Relaxed crystal structures

La2FeRhO6 (P21/c), relaxed in r2SCAN+U:
{"group": "P2_1/n", "cell": {"a": 5.565, "b": 5.625, "c": 7.885, "beta": 90.03}, "sites": [["La", "4e", 0.4912, 0.0431, 0.7503], ["Fe", "2a", 0, 0, 0], ["Rh", "2d", 0, 0, 0.5], ["O", "4e", 0.706, 0.212, 0.456], ["O", "4e", 0.789, 0.707, 0.4567], ["O", "4e", 0.0818, 0.0177, 0.2471]]}

Sr2YFeO6 (P21/c), relaxed in r2SCAN+U:
{"group": "P2_1/n", "cell": {"a": 5.702, "b": 5.664, "c": 8.021, "beta": 89.61}, "sites": [["Sr", "4e", 0.4958, 0.0171, 0.7483], ["Fe", "2a", 0, 0, 0], ["Y", "2d", 0, 0, 0.5], ["O", "4e", 0.7061, 0.2476, 0.4704], ["O", "4e", 0.7489, 0.7092, 0.4703], ["O", "4e", 0.0559, 0.0064, 0.2288]]}

Ba2LaFeO6 (Fm-3m), relaxed in r2SCAN+U:
{"group": "Fm-3m", "cell": {"a": 8.405}, "sites": [["Ba", "8c", 0.25, 0.25, 0.25], ["La", "4a", 0, 0, 0], ["Fe", "4b", 0.5, 0.5, 0.5], ["O", "24e", 0.2768, 0, 0]]}

Ba2NdFeO6 (Fm-3m), relaxed in r2SCAN+U:
{"group": "Fm-3m", "cell": {"a": 8.351}, "sites": [["Ba", "8c", 0.25, 0.25, 0.25], ["Fe", "4a", 0, 0, 0], ["Nd", "4b", 0.5, 0.5, 0.5], ["O", "24e", 0.2245, 0, 0]]}

Ba2FeScO6 (P63mc), relaxed in r2SCAN+U:
{"group": "P6_3mc", "cell": {"a": 5.757, "c": 9.605}, "sites": [["Ba", "2a", 0, 0, 0.515], ["Ba", "2b", "1/3", "2/3", 0.245], ["Fe", "2b", "1/3", "2/3", 0.6037], ["Sc", "2b", "1/3", "2/3", 0.8849], ["O", "6c", 0.1859, 0.8141, 0.7236], ["O", "6c", 0.4899, 0.5101, 0.4928]]}

FeGaRh2O6 (R3), relaxed in r2SCAN+U:
{"group": "R3", "cell": {"a": 5.119, "c": 13.644}, "sites": [["Rh", "3a", 0, 0, 0.152], ["Rh", "3a", 0, 0, 0.8404], ["Fe", "3a", 0, 0, 0.3547], ["Ga", "3a", 0, 0, 0.6366], ["O", "9b", 0.3042, -0.0047, 0.2476], ["O", "9b", 0.6981, -0.0036, 0.7439]]}

FeGaRh2O6 (Pmmn), relaxed in r2SCAN+U:
{"group": "Pmmn", "origin": 2, "cell": {"a": 3.197, "b": 12, "c": 5.556}, "sites": [["Fe", "2a", 0.25, 0.25, 0.0845], ["Ga", "2b", 0.25, 0.75, 0.4164], ["Rh", "4e", 0.25, 0.0004, 0.7499], ["O", "2a", 0.25, 0.25, 0.7458], ["O", "2b", 0.25, 0.75, 0.7462], ["O", "4e", 0.25, 0.0791, 0.0833], ["O", "4e", 0.25, 0.5806, 0.4172]]}

FeGaRh2O6 (Pc), relaxed in r2SCAN+U:
{"group": "Pc", "cell": {"a": 7.449, "b": 5.095, "c": 5.434, "beta": 95.14}, "sites": [["Rh", "2a", 0.154, 0.7494, 0.692], ["Rh", "2a", 0.6554, 0.7494, 0.6915], ["Fe", "2a", 0.3573, 0.7499, 0.2917], ["Ga", "2a", 0.8566, 0.7497, 0.2838], ["O", "2a", 0.4012, 0.9079, 0.6519], ["O", "2a", 0.0928, 0.8946, 0.3457], ["O", "2a", 0.256, 0.4458, 0.5038], ["O", "2a", 0.9003, 0.5898, 0.6429], ["O", "2a", 0.6032, 0.6068, 0.3415], ["O", "2a", 0.7572, 0.0524, 0.5026]]}

FeGaRh2O6 (Pc), relaxed in r2SCAN+U:
{"group": "Pc", "cell": {"a": 7.328, "b": 5.159, "c": 5.249, "beta": 89.35}, "sites": [["Rh", "2a", 0.106, 0.7503, 0.031], ["Rh", "2a", 0.6064, 0.7504, 0.9687], ["Fe", "2a", 0.3831, 0.7483, 0.5361], ["Ga", "2a", 0.8869, 0.7473, 0.4733], ["O", "2a", 0.8544, 0.6066, 0.1149], ["O", "2a", 0.6597, 0.8877, 0.6044], ["O", "2a", 0.1519, 0.6111, 0.3914], ["O", "2a", 0.3547, 0.8947, 0.8949], ["O", "2a", 0.0005, 0.0504, 0.2382], ["O", "2a", 0.5005, 0.4494, 0.764]]}
